Relaxed surfaces of Fe3Cd2B (P4132)

Miller indices refer to the conventional cell with roughly a = 6.8 Å. A slab's termination, or an adsorbate's site, needn't be the most stable one. Unless it was free, the lattice is the bulk crystal's, which may come from another functional.

A (110) slab (12 B, 24 Cd and 36 Fe atoms, net moment 89.5 μB), relaxed in r2SCAN with the first 28 atoms held:
72
Lattice="6.8415 0 0 0 9.6753 0 0 0 28.893" pbc="T T F"
Fe 5.433 7.648 12.028
Fe 3.119 9.284 12.028
Cd 3.821 2.419 12.28
Cd 4.731 4.838 12.28
Cd 5.531 0.566 12.846
B 0.855 3.628 12.846
Cd 3.021 6.691 12.846
Fe 1.408 1.6 13.237
Fe 0.302 5.656 13.237
Fe 0.855 8.466 13.628
B 2.566 0 14.055
Fe 5.986 3.201 14.055
Fe 2.566 4.056 14.055
B 5.986 7.257 14.055
Fe 4.276 8.466 14.483
Fe 3.723 1.6 14.874
Fe 4.829 5.656 14.874
Cd 6.442 0.566 15.265
B 4.276 3.628 15.265
Cd 2.11 6.691 15.265
Cd 1.31 2.419 15.83
Cd 0.4 4.838 15.83
Fe 6.539 7.648 16.083
Fe 2.013 9.284 16.083
Fe 5.433 2.81 16.865
Fe 3.119 4.447 16.865
Cd 4.731 0 17.118
Cd 3.821 7.257 17.118
Cd 3.173 4.265 7.148
Cd 4.836 9.563 7.207
Cd 3.864 6.948 7.367
Cd 6.112 5.084 7.47
Cd 2.504 1.55 7.634
Fe 5.185 2.434 7.815
Fe 0.122 0.718 8.728
Fe 1.501 6.476 8.699
B 0.868 8.464 8.673
Fe 1.041 3.639 9.083
Fe 5.794 8.04 9.246
Fe 2.805 8.816 9.177
B 6.157 2.52 9.489
B 2.656 4.948 9.46
Fe 4.283 3.57 9.796
Fe 4.759 0.935 9.97
Fe 3.701 6.615 10.186
Cd 6.405 5.568 10.305
Cd 1.932 1.492 10.501
B 4.365 8.605 10.54
Cd 1.039 7.947 11.059
Fe 1.979 4.409 11.338
Fe 6.53 2.88 11.418
B 0.893 8.359 17.571
Fe 0.344 0.682 18.011
Cd 2.865 1.779 18.022
Cd 5.718 5.535 18.018
Fe 1.438 6.366 18.156
Fe 0.832 3.604 18.313
B 6.079 2.317 18.762
B 2.624 4.652 18.821
Fe 6.196 8.146 18.918
Fe 2.368 8.845 18.87
Fe 4.463 3.603 19.215
Fe 3.44 6.403 19.582
Fe 4.934 0.836 19.669
B 4.338 8.4 19.718
Fe 1.341 4.851 20.336
Fe 6.509 3.023 20.582
Cd 0.456 0.369 20.867
Cd 2.535 2.398 20.893
Cd 5.68 5.707 20.959
Cd 1.29 7.363 21.049
Fe 3.202 9.366 21.046

A (110) slab (12 B, 24 Cd and 36 Fe atoms, net moment 88.8 μB), relaxed in r2SCAN with the first 24 atoms held:
72
Lattice="6.8415 0 0 0 9.6753 0 0 0 28.1109" pbc="T T F"
Fe 5.433 2.81 12.028
Fe 3.119 4.447 12.028
Cd 4.731 0 12.28
Cd 3.821 7.257 12.28
Cd 3.021 1.853 12.846
Cd 5.531 5.403 12.846
B 0.855 8.466 12.846
Fe 0.302 0.818 13.237
Fe 1.408 6.438 13.237
Fe 0.855 3.628 13.628
B 5.986 2.419 14.055
B 2.566 4.838 14.055
Fe 5.986 8.039 14.055
Fe 2.566 8.893 14.055
Fe 4.276 3.628 14.483
Fe 4.829 0.818 14.874
Fe 3.723 6.438 14.874
Cd 2.11 1.853 15.265
Cd 6.442 5.403 15.265
B 4.276 8.466 15.265
Cd 0.4 0 15.83
Cd 1.31 7.257 15.83
Fe 6.539 2.81 16.083
Fe 2.013 4.447 16.083
Cd 6.087 0.515 7.181
Cd 2.464 6.741 7.181
Cd 3.845 2.28 7.311
Cd 4.707 4.977 7.311
Fe 5.167 7.642 7.554
Fe 3.385 9.29 7.554
Fe 1.514 1.587 8.562
B 0.855 3.628 8.637
Fe 0.196 5.67 8.562
Fe 0.855 8.466 8.794
Fe 5.812 3.272 9.234
Fe 2.74 3.984 9.234
B 5.981 7.286 9.344
B 2.571 9.646 9.344
Fe 4.276 8.466 9.759
Cd 6.191 0.627 10.045
Cd 2.36 6.63 10.045
Fe 3.648 1.664 10.088
Fe 4.904 5.592 10.088
B 4.276 3.628 10.538
Cd 1.142 2.339 11.065
Cd 0.568 4.917 11.065
Fe 6.605 7.695 11.256
Fe 1.947 9.237 11.256
Fe 5.367 7.695 16.855
Fe 3.185 9.237 16.855
Cd 3.989 2.339 17.046
Cd 4.563 4.917 17.046
B 0.855 3.628 17.573
Fe 1.483 1.664 18.023
Fe 0.227 5.592 18.023
Cd 5.781 0.627 18.066
Cd 2.771 6.63 18.066
Fe 0.855 8.466 18.352
B 5.992 7.286 18.767
B 2.56 9.646 18.767
Fe 6.161 3.272 18.877
Fe 2.391 3.984 18.877
Fe 4.276 8.466 19.317
Fe 3.617 1.587 19.549
B 4.276 3.628 19.474
Fe 4.935 5.67 19.549
Fe 6.806 7.642 20.557
Fe 1.746 9.29 20.557
Cd 1.287 2.28 20.8
Cd 0.424 4.977 20.8
Cd 5.885 0.515 20.929
Cd 2.667 6.741 20.929

A (100) slab (8 B, 16 Cd and 24 Fe atoms, net moment 59.7 μB), relaxed in r2SCAN with the first 20 atoms held:
48
Lattice="6.8415 0 0 0 6.8415 0 0 0 27.4586" pbc="T T F"
Fe 1.408 3.119 11.164
B 4.276 5.986 11.164
Cd 5.531 2.11 11.619
Fe 3.119 0.855 11.717
Fe 3.723 4.276 12.321
Cd 1.31 5.531 12.419
B 2.566 2.566 12.874
Fe 5.433 6.539 12.874
Cd 6.442 3.821 13.329
Fe 0.855 1.408 13.427
Fe 4.276 2.013 14.031
Cd 3.021 6.442 14.129
B 5.986 0.855 14.585
Fe 2.013 3.723 14.585
Cd 4.731 4.731 15.04
Fe 0.302 5.986 15.138
Fe 6.539 2.566 15.742
Cd 2.11 1.31 15.84
Fe 4.829 0.302 16.295
B 0.855 4.276 16.295
Cd 5.955 3.773 6.727
Fe 4.894 1.349 7.52
Cd 3.953 5.562 7.592
Cd 2.14 1.051 8.039
Fe 1.698 4.055 8.121
B 6.615 0.85 8.36
Fe 6.668 5.717 8.488
Fe 6.669 2.749 9.078
Cd 3.81 2.958 9.533
Fe 4.891 0.288 9.661
B 0.776 4.521 9.82
Fe 2.691 5.353 10.063
Cd 0.722 0.521 10.542
Fe 5.827 4.804 10.73
Fe 2.406 5.458 16.729
Cd 4.143 2.9 16.916
Fe 6.112 4.909 17.396
B 4.196 5.742 17.639
Fe 1.471 3.133 17.797
Cd 0.389 0.463 17.925
Fe 3.248 0.672 18.38
Fe 3.247 4.545 18.97
B 3.194 2.571 19.098
Fe 5.119 6.207 19.337
Cd 5.56 2.37 19.42
Fe 1.473 2.072 19.938
Cd 0.532 4.7 19.867
Cd 2.534 6.49 20.732

A (111) slab (12 B, 24 Cd and 36 Fe atoms, net moment 89.9 μB), relaxed in r2SCAN with the first 24 atoms held:
72
Lattice="9.6753 0 0 4.8377 8.3791 0 0 0 25.6181" pbc="T T F"
Cd 7.822 3.863 11.14
Cd 12.094 4.843 11.14
Cd 9.11 8.053 11.14
Cd 9.675 5.586 11.666
B 4.838 2.793 11.865
Fe 10.457 2.793 11.865
Fe 6.865 6.305 11.865
Fe 11.703 7.66 11.865
Cd 0 0 12.064
Cd 2.419 0.743 12.589
Cd 7.822 1.723 12.589
Cd 4.272 5.913 12.589
Fe 5.229 1.171 13.201
Fe 3.237 3.266 13.201
Fe 6.047 3.943 13.201
B 10.885 3.491 13.84
Fe 8.857 4.169 13.84
B 7.257 5.586 13.84
Fe 11.312 5.586 13.84
Fe 8.857 7.004 13.84
B 10.885 7.681 13.84
Fe 10.066 1.622 14.478
Fe 6.047 7.229 14.478
Fe 12.913 7.907 14.478
Cd 9.745 2.744 6.976
Cd 7.179 6.947 6.976
Cd 12.102 7.068 6.976
Cd 0 0 7.452
Cd 4.838 2.793 8.041
Cd 4.339 0.075 8.243
Cd 7.441 3.72 8.243
Cd 2.734 4.584 8.243
Fe 7.005 0.973 8.349
Fe 2.178 1.826 8.349
Fe 5.33 5.58 8.349
B 9.675 5.586 8.834
Fe 10.161 3.728 9.478
Fe 7.824 6.095 9.478
Fe 11.042 6.935 9.478
Fe 8.937 1.486 9.768
Fe 13.595 6.996 9.768
Fe 6.494 8.276 9.768
B 7.387 0.146 10.134
B 1.271 1.909 10.134
B 5.856 6.324 10.134
Fe 6.008 1.707 10.533
Fe 3.312 2.322 10.533
Fe 5.193 4.35 10.533
Cd 4.838 2.793 15.265
Cd 3.027 0.565 15.426
Cd 7.672 2.339 15.426
Cd 3.814 5.475 15.426
B 0 0 15.665
Fe 5.787 0.115 15.713
Fe 2.044 3.31 15.713
Fe 6.682 4.954 15.713
Cd 9.675 5.586 16.214
Fe 8.096 0.077 16.971
Fe 0.857 1.329 16.971
Fe 5.56 6.972 16.971
Fe 4.53 1.44 17.571
Fe 6.163 3.203 17.571
Fe 3.82 3.736 17.571
B 6.515 1.124 17.673
B 2.554 2.175 17.673
B 5.444 5.08 17.673
Fe 11.013 3.795 17.932
Fe 7.456 5.323 17.932
Fe 10.558 7.64 17.932
Cd 8.609 2.628 18.315
Cd 12.77 6.141 18.315
Cd 7.647 7.988 18.315

A (210) slab (16 B, 32 Cd and 48 Fe atoms, net moment 118.9 μB), relaxed in r2SCAN with the first 34 atoms held:
96
Lattice="6.8415 0 0 0 15.2981 0 0 0 26.3941" pbc="T T F"
Fe 5.433 0.63 11.015
Fe 3.119 2.183 11.532
Fe 5.986 11.068 11.532
Fe 0.302 13.656 11.532
Cd 3.021 14.761 11.488
Fe 6.539 5.466 11.802
Cd 6.442 8.186 11.846
Fe 3.723 9.291 11.802
Fe 2.566 11.879 11.802
Fe 2.013 7.019 12.32
Cd 5.531 2.831 12.611
Cd 3.821 4.768 12.66
Fe 0.855 0.9 12.792
B 4.276 11.091 12.815
B 5.986 14.916 12.815
Cd 1.31 9.765 12.969
Fe 4.829 13.138 13.085
Fe 1.408 3.689 13.309
Cd 4.731 7.063 13.425
Fe 4.276 0.63 13.602
B 2.566 1.912 13.579
B 0.855 5.737 13.579
Cd 0.4 12.06 13.734
Cd 2.11 13.997 13.783
Fe 5.433 9.809 14.074
Cd 3.021 8.642 14.548
Fe 5.986 4.949 14.592
Fe 0.302 7.537 14.592
Fe 3.119 11.361 14.592
Cd 6.442 2.066 14.906
Fe 3.723 3.172 14.862
Fe 2.566 5.76 14.862
Fe 6.539 14.645 14.862
Fe 2.013 0.9 15.38
Cd 0.95 12.571 7.041
Cd 4.485 3.812 7.152
Fe 1.556 1.231 7.437
Cd 2.114 5.675 7.47
Cd 1.253 9.668 7.541
Cd 6.067 14.854 7.505
Fe 3.7 13.444 7.757
B 2.09 14.588 7.901
B 0.873 3.064 8.008
Fe 4.627 6.114 8.457
Fe 5.959 2.091 8.576
Fe 6.78 4.664 8.769
Fe 3.054 8.025 8.792
Fe 3.732 0.355 8.867
Fe 2.755 2.689 8.928
Cd 5.641 8.791 9.062
Fe 6.584 11.413 9.115
Cd 3.71 10.844 9.189
Fe 2.076 13.084 9.524
Fe 0.937 7.083 9.714
Cd 0.959 0.308 9.844
B 4.424 2.045 9.922
B 5.914 6.061 9.98
Fe 4.88 4.098 10.112
Cd 4.939 13.301 10.09
Fe 1.358 9.838 10.271
Cd 2.312 4.971 10.353
Cd 0.599 2.895 10.75
Fe 4.169 6.882 10.745
B 2.47 8.111 10.691
B 0.875 11.855 10.665
Fe 0.749 9.946 15.649
Cd 4.02 13.932 15.644
B 4.296 4.973 15.729
B 5.89 8.717 15.703
Cd 5.733 11.857 16.041
Fe 4.779 6.989 16.124
Cd 1.519 3.527 16.304
Fe 1.46 12.73 16.282
B 2.493 10.766 16.414
B 1.003 14.783 16.472
Cd 4.38 1.222 16.551
Fe 4.358 9.745 16.68
Fe 5.497 3.744 16.87
Cd 0.289 5.983 17.205
Fe 3.163 5.415 17.279
Cd 2.22 8.037 17.332
Fe 0.311 1.175 17.527
Fe 6.176 14.139 17.466
Fe 6.475 8.803 17.602
Fe 3.359 12.164 17.625
Fe 2.538 14.737 17.818
Fe 1.207 10.714 17.937
B 4.294 13.764 18.386
B 5.511 2.24 18.493
Fe 0.28 3.384 18.637
Cd 2.646 1.974 18.889
Cd 4.674 7.16 18.853
Cd 5.535 11.153 18.924
Fe 4.977 0.299 18.958
Cd 1.064 13.016 19.242
Cd 4.37 4.257 19.353
